Relaxed structures: P3121 BaZnO2(0001) on P63mc ZnO(11-20)

2 cells of BaZnO2(0001) on 2 of ZnO(11-20), with [11-20] along [1-100]; the film is strained by +2.5% and −4.5% in the plane and +1.2% along its normal. The learned potential PET-MAD placed the film on the substrate, for up to three pairs of terminations. DFT then relaxed up to 6 Å on each side of the interface, with the rest of the substrate held and the rest of the film rigid, and the same atoms of each slab alone.

The interface (18 Ba, 92 O and 74 Zn atoms), relaxed in r2SCAN+rVV10:
184
Lattice="0 5.5981 0 -10.4037 0 0 0 0 56" pbc="T T F"
O -7.161 0.98 7.097
O -1.96 0.98 7.097
O -9.762 4.628 7.099
O -4.56 4.628 7.099
Zn -5.339 0.711 7.342
Zn -0.137 0.711 7.342
Zn -7.939 4.895 7.345
Zn -2.737 4.895 7.345
O -9.773 1.843 8.718
O -4.571 1.843 8.718
Zn -7.803 1.911 8.667
Zn -2.601 1.911 8.667
Zn -5.202 3.692 8.666
Zn 0 3.692 8.666
O -7.171 3.761 8.717
O -1.97 3.761 8.717
O -7.186 0.95 10.315
Zn -5.211 0.916 10.348
O -1.984 0.95 10.315
Zn -0.009 0.916 10.348
O -9.786 4.651 10.316
Zn -7.811 4.683 10.35
O -4.584 4.651 10.316
Zn -2.61 4.683 10.35
O -9.776 1.866 11.937
Zn -7.801 1.866 11.937
O -4.574 1.866 11.937
Zn -2.599 1.866 11.937
Zn -10.402 3.732 11.937
O -7.175 3.732 11.937
Zn -5.2 3.732 11.937
O -1.974 3.732 11.937
Zn -10.402 0.933 13.553
O -7.175 0.933 13.553
Zn -5.2 0.933 13.553
O -1.974 0.933 13.553
O -9.776 4.665 13.553
Zn -7.801 4.665 13.553
O -4.574 4.665 13.553
Zn -2.599 4.665 13.553
O -9.776 1.866 15.169
Zn -7.801 1.866 15.169
O -4.574 1.866 15.169
Zn -2.599 1.866 15.169
Zn -10.402 3.732 15.169
O -7.175 3.732 15.169
Zn -5.2 3.732 15.169
O -1.974 3.732 15.169
Zn -10.402 0.933 16.785
O -7.175 0.933 16.785
Zn -5.2 0.933 16.785
O -1.974 0.933 16.785
O -9.776 4.665 16.785
Zn -7.801 4.665 16.785
O -4.574 4.665 16.785
Zn -2.599 4.665 16.785
O -9.776 1.866 18.401
Zn -7.801 1.866 18.401
O -4.574 1.866 18.401
Zn -2.599 1.866 18.401
Zn -10.402 3.732 18.401
O -7.175 3.732 18.401
Zn -5.2 3.732 18.401
O -1.974 3.732 18.401
Zn -10.402 0.933 20.017
O -7.175 0.933 20.017
Zn -5.2 0.933 20.017
O -1.974 0.933 20.017
O -9.776 4.665 20.017
Zn -7.801 4.665 20.017
O -4.574 4.665 20.017
Zn -2.599 4.665 20.017
O -9.776 1.866 21.634
Zn -7.801 1.866 21.634
O -4.574 1.866 21.634
Zn -2.599 1.866 21.634
Zn -10.402 3.732 21.634
O -7.175 3.732 21.634
Zn -5.2 3.732 21.634
O -1.974 3.732 21.634
O -7.17 0.925 23.224
Zn -0.023 0.927 23.215
O -9.764 4.681 23.214
Zn -7.778 4.668 23.238
Zn -5.196 0.934 23.254
O -1.99 0.946 23.279
O -4.581 4.657 23.273
Zn -2.617 4.667 23.264
Zn -0.049 3.691 24.719
O -9.791 1.85 24.841
Zn -7.795 1.852 24.837
O -7.141 3.69 24.794
O -4.586 1.861 24.869
Zn -2.628 1.881 24.911
Zn -5.17 3.739 24.927
O -2.003 3.769 24.924
Zn -0.05 0.795 26.345
O -9.721 4.596 26.344
O -7.222 0.865 26.409
Zn -7.728 4.597 26.426
Zn -5.251 0.963 26.511
O -1.993 0.991 26.554
O -4.593 4.682 26.585
Zn -2.631 4.718 26.61
Zn -0.109 3.378 27.524
O -7.156 3.511 27.906
O -4.619 1.91 28.042
O -9.903 1.661 28.067
Zn -7.864 1.702 28.096
Zn -2.719 2 28.193
Zn -5.175 3.748 28.218
O -1.82 3.819 28.16
Zn -0.632 0.748 29.369
O -7.406 0.576 29.551
Zn -7.445 4.322 29.657
O -2.348 1.281 29.964
O -5.191 4.091 30.247
Ba -5.202 1.308 30.525
O -8.415 3.103 30.639
Ba -0.512 3.48 30.8
O -10.231 0.322 31.021
Zn -8.516 1.195 31.117
Zn -4.024 4.264 31.722
O -7.426 0.911 32.646
O -2.481 3.655 32.573
Ba -1.896 0.993 32.768
O -4.471 0.099 33.005
Ba -7.596 3.82 32.958
O -9.954 2.777 33.175
Zn -6.007 0.88 33.953
Zn -0.896 3.697 34.052
O -6.082 2.582 34.861
O -0.88 5.381 34.861
Ba -9.128 1.176 35.105
Ba -3.926 3.975 35.105
O -1.741 2.568 35.377
O -6.943 5.367 35.377
Zn -1.778 0.883 36.253
Zn -6.98 3.682 36.253
O -3.275 0.038 37.091
O -8.477 2.837 37.091
Ba -5.747 1.045 37.387
Ba -0.545 3.844 37.387
O -0.321 0.845 37.674
O -5.523 3.644 37.674
Zn -9.152 1.555 38.507
Zn -3.95 4.354 38.507
O -7.593 0.879 39.385
O -2.391 3.678 39.385
Ba -2.151 1.067 39.647
Ba -7.353 3.866 39.647
O -4.604 0.093 39.894
O -9.806 2.892 39.894
Zn -6.088 0.903 40.769
Zn -0.886 3.702 40.769
O -6.082 2.582 41.644
O -0.88 5.381 41.644
Ba -9.128 1.176 41.888
Ba -3.926 3.975 41.888
O -1.741 2.568 42.16
O -6.943 5.367 42.16
Zn -1.778 0.883 43.036
Zn -6.98 3.682 43.036
O -3.268 0.073 43.9
O -8.45 2.844 43.891
Ba -5.701 1.082 44.071
Ba -0.508 3.81 44.182
O -0.221 0.805 44.34
O -5.527 3.715 44.468
Zn -9.085 1.44 45.3
Zn -3.957 4.401 45.316
O -7.406 0.882 46.086
O -2.424 3.679 46.198
Ba -7.521 3.918 46.409
Ba -1.948 1.021 46.45
O -9.857 2.688 46.6
O -4.537 0.016 46.882
Zn -5.899 1.203 47.304
Zn -0.856 3.739 47.51
O -0.041 5.378 47.772
O -6.092 2.727 48.284
Ba -3.847 3.736 48.597
O -1.598 2.488 48.767
Ba -9.62 1.592 48.899

The strained slab of P3121 BaZnO2(0001) alone (18 Ba, 36 O and 18 Zn atoms), relaxed in r2SCAN+rVV10:
72
Lattice="0 5.5981 0 -10.4037 0 0 0 0 33.6" pbc="T T F"
O -7.493 0.285 7.043
Zn -7.061 4.181 7.486
Zn -1.664 0.536 7.585
O -3.312 0.058 7.759
O -8.245 2.924 8.145
Ba -5.515 1.282 8.216
O -0.109 0.807 8.361
Zn -8.521 1.037 8.498
Ba -0.13 3.551 8.482
O -5.513 3.804 8.611
Zn -3.897 4.429 9.337
O -7.53 0.815 10.207
O -2.328 3.728 10.17
Ba -7.417 3.776 10.599
Ba -2.072 1.117 10.652
O -4.462 0.205 10.799
O -9.869 2.915 10.828
Zn -6.096 0.895 11.593
Zn -0.903 3.749 11.668
O -6.112 2.612 12.52
O -0.91 5.411 12.52
Ba -9.157 1.206 12.764
Ba -3.955 4.005 12.764
O -1.77 2.598 13.036
O -6.972 5.397 13.036
Zn -1.808 0.914 13.911
Zn -7.01 3.713 13.911
O -3.304 0.068 14.75
O -8.506 2.867 14.75
Ba -5.777 1.075 15.046
Ba -0.575 3.874 15.046
O -0.35 0.875 15.333
O -5.552 3.674 15.333
Zn -9.181 1.585 16.166
Zn -3.979 4.384 16.166
O -7.622 0.909 17.044
O -2.42 3.708 17.044
Ba -2.18 1.097 17.305
Ba -7.382 3.897 17.305
O -4.634 0.123 17.552
O -9.835 2.922 17.552
Zn -6.117 0.933 18.428
Zn -0.915 3.732 18.428
O -6.112 2.612 19.302
O -0.91 5.411 19.302
Ba -9.157 1.206 19.547
Ba -3.955 4.005 19.547
O -1.77 2.598 19.819
O -6.972 5.397 19.819
Zn -1.808 0.914 20.695
Zn -7.01 3.713 20.695
O -8.479 2.875 21.549
O -3.297 0.104 21.558
Ba -5.73 1.113 21.729
Ba -0.537 3.84 21.841
O -0.25 0.836 21.999
O -5.556 3.745 22.127
Zn -9.114 1.47 22.959
Zn -3.986 4.431 22.975
O -7.435 0.913 23.745
O -2.453 3.71 23.857
Ba -1.977 1.051 24.109
Ba -7.55 3.948 24.068
O -9.886 2.718 24.258
O -4.567 0.046 24.541
Zn -5.929 1.234 24.962
Zn -0.885 3.769 25.168
O -0.07 5.409 25.431
O -6.121 2.757 25.943
Ba -3.876 3.766 26.256
O -1.627 2.518 26.426
Ba -9.649 1.622 26.558

The interface (18 Ba, 92 O and 74 Zn atoms), relaxed in r2SCAN+rVV10:
184
Lattice="0 5.5981 0 -10.4037 0 0 0 0 56" pbc="T T F"
O -7.161 0.98 6.963
O -1.96 0.98 6.963
O -9.762 4.628 6.965
O -4.56 4.628 6.965
Zn -5.339 0.711 7.208
Zn -0.137 0.711 7.208
Zn -7.939 4.895 7.21
Zn -2.737 4.895 7.21
Zn -7.803 1.911 8.533
Zn -2.601 1.911 8.533
Zn -5.202 3.692 8.532
Zn 0 3.692 8.532
O -9.773 1.843 8.584
O -4.571 1.843 8.584
O -7.171 3.761 8.583
O -1.97 3.761 8.583
O -7.186 0.95 10.181
Zn -5.211 0.916 10.214
O -1.984 0.95 10.181
Zn -0.009 0.916 10.214
O -9.786 4.651 10.181
Zn -7.811 4.683 10.216
O -4.584 4.651 10.181
Zn -2.61 4.683 10.216
O -9.776 1.866 11.803
Zn -7.801 1.866 11.803
O -4.574 1.866 11.803
Zn -2.599 1.866 11.803
Zn -10.402 3.732 11.803
O -7.175 3.732 11.803
Zn -5.2 3.732 11.803
O -1.974 3.732 11.803
Zn -10.402 0.933 13.419
O -7.175 0.933 13.419
Zn -5.2 0.933 13.419
O -1.974 0.933 13.419
O -9.776 4.665 13.419
Zn -7.801 4.665 13.419
O -4.574 4.665 13.419
Zn -2.599 4.665 13.419
O -9.776 1.866 15.035
Zn -7.801 1.866 15.035
O -4.574 1.866 15.035
Zn -2.599 1.866 15.035
Zn -10.402 3.732 15.035
O -7.175 3.732 15.035
Zn -5.2 3.732 15.035
O -1.974 3.732 15.035
Zn -10.402 0.933 16.651
O -7.175 0.933 16.651
Zn -5.2 0.933 16.651
O -1.974 0.933 16.651
O -9.776 4.665 16.651
Zn -7.801 4.665 16.651
O -4.574 4.665 16.651
Zn -2.599 4.665 16.651
O -9.776 1.866 18.267
Zn -7.801 1.866 18.267
O -4.574 1.866 18.267
Zn -2.599 1.866 18.267
Zn -10.402 3.732 18.267
O -7.175 3.732 18.267
Zn -5.2 3.732 18.267
O -1.974 3.732 18.267
Zn -10.402 0.933 19.883
O -7.175 0.933 19.883
Zn -5.2 0.933 19.883
O -1.974 0.933 19.883
O -9.776 4.665 19.883
Zn -7.801 4.665 19.883
O -4.574 4.665 19.883
Zn -2.599 4.665 19.883
O -9.776 1.866 21.499
Zn -7.801 1.866 21.499
O -4.574 1.866 21.499
Zn -2.599 1.866 21.499
Zn -10.402 3.732 21.499
O -7.175 3.732 21.499
Zn -5.2 3.732 21.499
O -1.974 3.732 21.499
O -7.197 0.933 23.137
Zn -5.226 0.945 23.1
O -1.977 0.936 23.118
Zn -0.007 0.913 23.084
Zn -7.777 4.649 23.148
O -9.755 4.661 23.088
O -4.578 4.689 23.088
Zn -2.605 4.67 23.12
Zn -0.032 3.667 24.603
O -9.78 1.82 24.705
O -4.591 1.892 24.687
Zn -2.622 1.862 24.747
Zn -5.206 3.748 24.669
O -1.993 3.736 24.736
Zn -7.8 1.834 24.801
O -7.18 3.713 24.783
Zn -0.022 0.765 26.236
O -1.981 0.93 26.349
Zn -5.239 0.979 26.318
O -9.778 4.538 26.269
O -4.579 4.737 26.283
O -7.204 0.882 26.42
Zn -2.613 4.659 26.427
Zn -7.829 4.612 26.464
Zn -0.17 3.193 27.382
Zn -5.498 3.675 27.556
O -4.587 2.043 27.788
O -9.756 1.623 27.872
O -1.876 3.711 27.931
Zn -2.636 1.877 28.008
O -7.286 3.648 28.099
Zn -7.822 1.719 28.166
Ba -0.123 5.353 29.637
O -2.498 1.019 29.703
O -7.531 0.932 29.905
Ba -5.055 1.787 30.281
Zn -7.114 4.91 30.805
Zn -1.771 2.174 31.049
O -0.796 3.719 31.415
O -5.504 4.147 31.375
O -0.541 0.93 31.881
Ba -8.683 2.116 32.1
Ba -2.993 4.991 32.112
O -8.475 4.746 32.18
O -3.406 2.068 32.365
Zn -10.292 4.979 32.847
Zn -4.907 2.806 33.263
O -6.534 2.106 33.905
O -1.223 4.766 34.197
Ba -1.389 2.121 34.311
Ba -6.861 5.059 34.274
O -9.361 1.18 34.529
O -4.339 4.182 34.538
Zn -7.971 2.077 35.428
Zn -2.769 4.876 35.428
O -2.775 0.957 36.303
O -7.977 3.756 36.303
Ba -4.931 2.35 36.547
Ba -10.133 5.149 36.547
O -7.116 0.943 36.819
O -1.914 3.742 36.819
Zn -1.877 2.058 37.695
Zn -7.079 4.857 37.695
O -0.381 1.212 38.533
O -5.582 4.011 38.533
Ba -8.312 2.219 38.829
Ba -3.11 5.018 38.829
O -3.335 2.019 39.116
O -8.537 4.818 39.116
Zn -4.907 2.729 39.949
Zn -10.109 5.528 39.949
O -6.466 2.053 40.827
O -1.264 4.852 40.827
Ba -1.505 2.241 41.089
Ba -6.707 5.04 41.089
O -9.455 1.268 41.336
O -4.253 4.066 41.336
Zn -7.971 2.077 42.211
Zn -2.769 4.876 42.211
O -2.775 0.957 43.086
O -7.977 3.756 43.086
Ba -4.931 2.35 43.33
Ba -10.133 5.149 43.33
O -7.116 0.943 43.602
O -1.914 3.742 43.602
Zn -1.902 2.083 44.462
Zn -7.088 4.833 44.537
O -0.445 1.263 45.272
O -5.439 4.151 45.292
Ba -8.405 2.112 45.53
Ba -3.051 5.051 45.481
O -8.498 4.748 45.934
O -3.314 2.071 45.953
Zn -4.891 2.789 46.767
O -6.489 2.135 47.502
Ba -1.104 1.891 47.641
Zn -9.492 4.97 47.638
O -1.071 4.766 47.813
Ba -6.502 5.225 47.921
O -9.227 1.264 47.982
O -4.299 4.019 48.323
Zn -2.647 4.462 48.529
Zn -8.03 2.515 48.633
O -8.469 4.21 49.086

The strained slab of P3121 BaZnO2(0001) alone (18 Ba, 36 O and 18 Zn atoms), relaxed in r2SCAN+rVV10:
72
Lattice="0 5.5981 0 -10.4037 0 0 0 0 33.6" pbc="T T F"
Ba -0.204 5.583 7.065
O -2.61 0.879 7.161
Ba -4.861 2.113 7.362
O -7.145 1.115 7.627
O -1.03 3.773 8.203
Zn -1.863 2.135 8.423
Zn -6.919 5.188 8.608
O -5.551 4.008 9.04
O -0.469 1.076 9.336
Ba -8.537 2.317 9.544
Ba -2.95 5.009 9.491
O -3.451 2.053 9.73
O -8.415 4.883 9.851
Zn -4.975 2.797 10.617
Zn -10.097 5.43 10.636
O -6.541 2.108 11.47
O -1.227 4.795 11.605
Ba -1.537 2.208 11.756
Ba -6.717 5.079 11.867
O -9.465 1.248 12.03
O -4.277 4.064 12.022
Zn -7.99 2.087 12.903
Zn -2.788 4.886 12.903
O -2.793 0.967 13.777
O -7.995 3.766 13.777
Ba -4.95 2.361 14.021
Ba -10.152 5.16 14.021
O -7.135 0.953 14.294
O -1.933 3.752 14.294
Zn -1.896 2.068 15.169
Zn -7.097 4.867 15.169
O -0.399 1.223 16.008
O -5.601 4.022 16.008
Ba -8.33 2.229 16.304
Ba -3.129 5.028 16.304
O -3.353 2.029 16.591
O -8.555 4.828 16.591
Zn -4.926 2.739 17.424
Zn -10.127 5.538 17.424
O -6.485 2.063 18.301
O -1.283 4.862 18.301
Ba -1.523 2.252 18.563
Ba -6.725 5.051 18.563
O -9.473 1.278 18.81
O -4.271 4.077 18.81
Zn -7.99 2.087 19.686
Zn -2.788 4.886 19.686
O -2.793 0.967 20.56
O -7.995 3.766 20.56
Ba -4.95 2.361 20.804
Ba -10.152 5.16 20.804
O -7.135 0.953 21.077
O -1.933 3.752 21.077
Zn -1.921 2.093 21.936
Zn -7.106 4.843 22.011
O -0.464 1.274 22.746
O -5.458 4.161 22.767
Ba -8.424 2.122 23.004
Ba -3.07 5.062 22.955
O -3.333 2.082 23.428
O -8.517 4.758 23.409
Zn -4.909 2.799 24.241
O -6.508 2.145 24.977
Ba -1.122 1.901 25.115
Zn -9.511 4.98 25.112
O -1.089 4.777 25.287
Ba -6.521 5.235 25.395
O -9.245 1.274 25.457
O -4.318 4.03 25.797
Zn -2.665 4.473 26.004
Zn -8.049 2.526 26.107
O -8.488 4.22 26.56

The interface (18 Ba, 92 O and 74 Zn atoms), relaxed in r2SCAN+rVV10:
184
Lattice="0 5.5981 0 -10.4037 0 0 0 0 56" pbc="T T F"
O -7.161 0.98 6.81
O -1.96 0.98 6.81
O -9.762 4.628 6.813
O -4.56 4.628 6.813
Zn -5.339 0.711 7.056
Zn -0.137 0.711 7.056
Zn -7.939 4.895 7.058
Zn -2.737 4.895 7.058
O -9.773 1.843 8.432
O -4.571 1.843 8.432
Zn -7.803 1.911 8.381
Zn -2.601 1.911 8.381
Zn -5.202 3.692 8.38
Zn 0 3.692 8.38
O -7.171 3.761 8.431
O -1.97 3.761 8.431
O -7.186 0.95 10.028
O -1.984 0.95 10.028
O -9.786 4.651 10.029
O -4.584 4.651 10.029
Zn -5.211 0.916 10.062
Zn -0.009 0.916 10.062
Zn -7.811 4.683 10.064
Zn -2.61 4.683 10.064
O -9.776 1.866 11.651
Zn -7.801 1.866 11.651
O -4.574 1.866 11.651
Zn -2.599 1.866 11.651
Zn -10.402 3.732 11.651
O -7.175 3.732 11.651
Zn -5.2 3.732 11.651
O -1.974 3.732 11.651
Zn -10.402 0.933 13.267
O -7.175 0.933 13.267
Zn -5.2 0.933 13.267
O -1.974 0.933 13.267
O -9.776 4.665 13.267
Zn -7.801 4.665 13.267
O -4.574 4.665 13.267
Zn -2.599 4.665 13.267
O -9.776 1.866 14.883
Zn -7.801 1.866 14.883
O -4.574 1.866 14.883
Zn -2.599 1.866 14.883
Zn -10.402 3.732 14.883
O -7.175 3.732 14.883
Zn -5.2 3.732 14.883
O -1.974 3.732 14.883
Zn -10.402 0.933 16.499
O -7.175 0.933 16.499
Zn -5.2 0.933 16.499
O -1.974 0.933 16.499
O -9.776 4.665 16.499
Zn -7.801 4.665 16.499
O -4.574 4.665 16.499
Zn -2.599 4.665 16.499
O -9.776 1.866 18.115
Zn -7.801 1.866 18.115
O -4.574 1.866 18.115
Zn -2.599 1.866 18.115
Zn -10.402 3.732 18.115
O -7.175 3.732 18.115
Zn -5.2 3.732 18.115
O -1.974 3.732 18.115
Zn -10.402 0.933 19.731
O -7.175 0.933 19.731
Zn -5.2 0.933 19.731
O -1.974 0.933 19.731
O -9.776 4.665 19.731
Zn -7.801 4.665 19.731
O -4.574 4.665 19.731
Zn -2.599 4.665 19.731
O -9.776 1.866 21.347
Zn -7.801 1.866 21.347
O -4.574 1.866 21.347
Zn -2.599 1.866 21.347
Zn -10.402 3.732 21.347
O -7.175 3.732 21.347
Zn -5.2 3.732 21.347
O -1.974 3.732 21.347
Zn -10.395 0.928 22.938
Zn -5.221 0.898 22.927
O -1.967 0.922 22.936
O -7.185 0.918 22.972
Zn -7.818 4.648 22.971
O -4.562 4.643 22.972
O -9.791 4.664 22.961
Zn -2.584 4.655 22.984
O -4.6 1.829 24.548
O -9.731 1.897 24.495
Zn -2.63 1.9 24.49
Zn -7.76 1.821 24.641
Zn -10.394 3.735 24.584
O -7.194 3.71 24.573
Zn -5.233 3.698 24.561
O -1.98 3.748 24.634
Zn -0.033 0.935 26.041
Zn -5.167 0.86 26.138
O -2.003 0.913 26.061
O -4.667 4.541 26.242
O -9.713 4.731 26.17
O -7.168 0.922 26.317
Zn -7.726 4.616 26.255
Zn -2.713 4.714 26.257
Zn -2.412 2.103 27.521
O -10.217 2.024 27.586
Zn -0.2 3.859 27.62
O -4.268 1.584 27.77
Zn -8.303 2.017 27.762
Zn -5.156 3.305 27.764
O -7.125 3.557 27.775
O -2.053 3.932 27.927
Ba -6.092 0.135 29.084
O -8.345 1.158 29.471
O -4.548 3.885 29.55
Zn -3.833 2.331 30.239
Zn -9.152 5.38 30.314
Ba -2.518 5.049 30.897
O -0.019 4.283 30.958
O -5.097 1.251 31.122
O -2.241 2.063 31.271
Ba -7.499 2.523 31.442
O -7.559 5.055 31.608
Zn -0.658 2.774 32.126
Zn -5.898 5.565 32.419
O -9.544 2.104 33.141
O -4.33 4.816 33.188
Ba -3.977 2.247 33.468
Ba -9.425 5.085 33.541
O -1.431 3.959 33.647
O -6.484 1.363 33.796
Zn -2.846 4.891 34.546
Zn -8.047 2.089 34.596
O -2.846 0.977 35.454
O -8.048 3.776 35.454
Ba -0.69 2.37 35.698
Ba -5.892 5.169 35.698
O -8.909 0.963 35.97
O -3.707 3.762 35.97
Zn -3.744 2.078 36.846
Zn -8.946 4.877 36.846
O -5.241 1.232 37.684
O -0.039 4.031 37.684
Ba -7.713 2.239 37.98
Ba -2.511 5.038 37.98
O -2.287 2.039 38.267
O -7.488 4.838 38.267
Zn -0.714 2.749 39.1
Zn -5.916 5.548 39.1
O -9.559 2.073 39.978
O -4.357 4.872 39.978
Ba -4.116 2.261 40.24
Ba -9.318 5.061 40.24
O -6.57 1.287 40.487
O -1.368 4.087 40.487
Zn -8.054 2.097 41.362
Zn -2.852 4.896 41.362
O -2.846 0.977 42.237
O -8.048 3.776 42.237
Ba -0.69 2.37 42.481
Ba -5.892 5.169 42.481
O -8.909 0.963 42.753
O -3.707 3.762 42.753
Zn -3.744 2.078 43.629
Zn -8.946 4.877 43.629
O -5.283 1.307 44.433
O -10.355 3.982 44.531
Ba -2.403 5.055 44.661
Ba -7.748 2.23 44.763
O -2.3 2.097 45.024
O -7.387 4.832 45.012
Zn -0.737 2.701 45.935
Zn -5.831 5.584 45.884
O -4.179 4.973 46.633
O -9.702 1.909 46.871
Ba -9.154 5.047 46.993
O -6.667 1.343 47.143
Ba -4.186 2.379 47.054
O -1.365 4.083 47.315
Zn -2.649 5.334 47.826
Zn -7.753 2.361 48.134
O -2.585 1.3 48.717
O -8.621 3.586 49.059
Ba -0.568 2.6 49.213

The strained slab of P3121 BaZnO2(0001) alone (18 Ba, 36 O and 18 Zn atoms), relaxed in r2SCAN+rVV10:
72
Lattice="0 5.5981 0 -10.4037 0 0 0 0 33.6" pbc="T T F"
Ba -6.007 5.371 6.664
O -8.345 0.769 6.846
O -3.997 4.071 7.181
Zn -9.2 5.126 7.777
Zn -3.936 2.497 8.062
O -5.225 1.248 8.565
O -10.319 4.13 8.757
Ba -7.805 2.224 8.927
Ba -2.401 5.151 8.858
O -7.32 4.715 9.034
O -2.412 2.146 9.268
Zn -0.743 2.75 9.99
Zn -5.849 5.472 9.964
O -9.603 2.001 10.884
O -4.283 4.876 10.879
Ba -9.241 5.004 11.143
Ba -4.164 2.237 11.247
O -6.633 1.176 11.357
O -1.299 4.069 11.441
Zn -8.071 2.053 12.272
Zn -2.813 4.866 12.264
O -2.846 0.944 13.149
O -8.048 3.743 13.149
Ba -0.69 2.338 13.393
Ba -5.892 5.137 13.393
O -8.909 0.931 13.666
O -3.707 3.73 13.666
Zn -3.744 2.045 14.541
Zn -8.946 4.844 14.541
O -5.241 1.2 15.38
O -0.039 3.999 15.38
Ba -7.713 2.207 15.676
Ba -2.511 5.006 15.676
O -2.287 2.007 15.963
O -7.489 4.806 15.963
Zn -0.714 2.717 16.796
Zn -5.916 5.516 16.796
O -9.559 2.041 17.673
O -4.357 4.84 17.673
Ba -4.117 2.229 17.935
Ba -9.318 5.028 17.935
O -6.57 1.255 18.183
O -1.369 4.054 18.183
Zn -8.054 2.064 19.058
Zn -2.852 4.864 19.058
O -2.846 0.944 19.932
O -8.048 3.743 19.932
Ba -0.69 2.338 20.176
Ba -5.892 5.137 20.176
O -8.909 0.931 20.449
O -3.707 3.73 20.449
Zn -3.744 2.045 21.324
Zn -8.946 4.844 21.324
O -5.283 1.274 22.128
O -10.355 3.949 22.226
Ba -2.403 5.023 22.357
Ba -7.748 2.197 22.458
O -2.3 2.064 22.72
O -7.387 4.8 22.708
Zn -0.738 2.669 23.63
Zn -5.831 5.552 23.58
O -4.179 4.94 24.328
O -9.702 1.877 24.566
Ba -9.154 5.015 24.688
O -6.667 1.311 24.839
Ba -4.186 2.347 24.75
O -1.365 4.051 25.011
Zn -2.649 5.301 25.522
Zn -7.753 2.328 25.83
O -2.585 1.267 26.413
O -8.621 3.553 26.755
Ba -0.568 2.568 26.909
